Relaxed point defects in LaScZr2S6 (C2/m)

Each is one defect in a periodic cell, named by the atoms that it adds and removes. Nearby atoms may have rearranged, and its site needn't be the most stable one. Unless it was free, the lattice is the bulk crystal's, which may come from another functional.

One interstitial He atom (HeLa10S60Sc10Zr20), relaxed in r2SCAN with the lattice free:
101
Lattice="-6.1106 9.47 0.0285 0 18.9401 0 -4.7953 0 -18.8823" pbc="T T T"
Sc -10.903 9.48 -18.848
Sc -10.903 24.613 -18.848
S -6.306 5.663 -18.093
S -6.306 9.489 -18.093
S -6.353 13.249 -18.083
S -6.36 17.046 -18.083
S -6.353 20.843 -18.083
He -8.083 7.576 -17.274
S -9.843 9.477 -16.47
S -9.789 13.261 -16.49
S -9.823 17.046 -16.466
S -9.789 20.831 -16.49
S -9.843 24.615 -16.47
Zr -5.447 5.668 -15.81
Zr -5.447 9.484 -15.81
Zr -5.405 13.246 -15.824
Zr -5.514 17.046 -15.796
Zr -5.405 20.846 -15.824
S -6.909 11.368 -14.89
S -6.909 22.724 -14.89
S -6.911 7.576 -14.751
S -6.925 15.116 -14.809
S -6.925 18.976 -14.809
Zr -8.556 9.557 -14.257
Zr -8.51 17.046 -14.262
Zr -8.556 24.535 -14.257
Zr -8.564 13.176 -14.249
Zr -8.564 20.916 -14.249
S -4.155 1.901 -13.456
S -4.114 5.658 -13.496
S -4.114 9.494 -13.496
S -4.155 13.251 -13.456
S -4.113 17.046 -13.511
S -7.667 9.482 -11.828
S -7.665 13.247 -11.823
S -7.673 17.046 -11.824
S -7.665 20.845 -11.823
S -7.667 24.61 -11.828
La -5.52 7.576 -11.703
La -5.52 15.157 -11.67
La -5.52 18.935 -11.67
La -5.511 11.36 -11.633
La -5.511 22.732 -11.633
S -4.072 5.689 -9.942
S -4.072 9.463 -9.942
S -4.072 13.262 -9.936
S -4.073 17.046 -9.945
S -4.072 20.83 -9.936
Sc -8.49 9.467 -9.412
Sc -8.49 13.258 -9.409
Sc -8.493 17.046 -9.405
Sc -8.49 20.834 -9.409
Sc -8.49 24.625 -9.412
S -6.796 7.576 -8.919
S -6.803 11.363 -8.897
S -6.801 15.152 -8.908
S -6.801 18.94 -8.908
S -6.803 22.729 -8.897
La -5.354 5.684 -7.195
La -5.354 9.468 -7.195
La -5.355 13.259 -7.193
La -5.356 17.046 -7.195
La -5.355 20.833 -7.193
S -3.204 3.789 -7.017
S -3.2 7.576 -7.015
S -3.204 11.363 -7.017
S -3.205 15.152 -7.021
S -3.205 18.94 -7.021
S -6.734 11.364 -5.363
S -6.736 15.153 -5.36
S -6.736 18.939 -5.36
S -6.734 22.728 -5.363
S -6.748 26.516 -5.372
Zr -2.308 3.785 -4.59
Zr -2.313 7.576 -4.587
Zr -2.308 11.367 -4.59
Zr -2.317 15.143 -4.596
Zr -2.317 18.949 -4.596
S -3.948 5.683 -4.005
S -3.948 9.469 -4.005
S -3.947 13.254 -4
S -3.948 17.046 -4.009
S -3.947 20.838 -4
Zr -5.435 7.576 -3.045
Zr -5.422 11.365 -3.03
Zr -5.418 15.145 -3.029
Zr -5.418 18.947 -3.029
Zr -5.422 22.727 -3.03
S -1.052 3.784 -2.36
S -1.047 7.576 -2.36
S -1.052 11.368 -2.36
S -1.061 15.145 -2.369
S -1.061 18.947 -2.369
S -4.55 7.576 -0.786
S -4.501 11.345 -0.767
S -4.496 15.152 -0.77
S -4.496 18.94 -0.77
S -4.501 22.747 -0.767
Sc -6.064 13.24 0.028
Sc -6.062 17.046 0.028
Sc -6.064 20.852 0.028
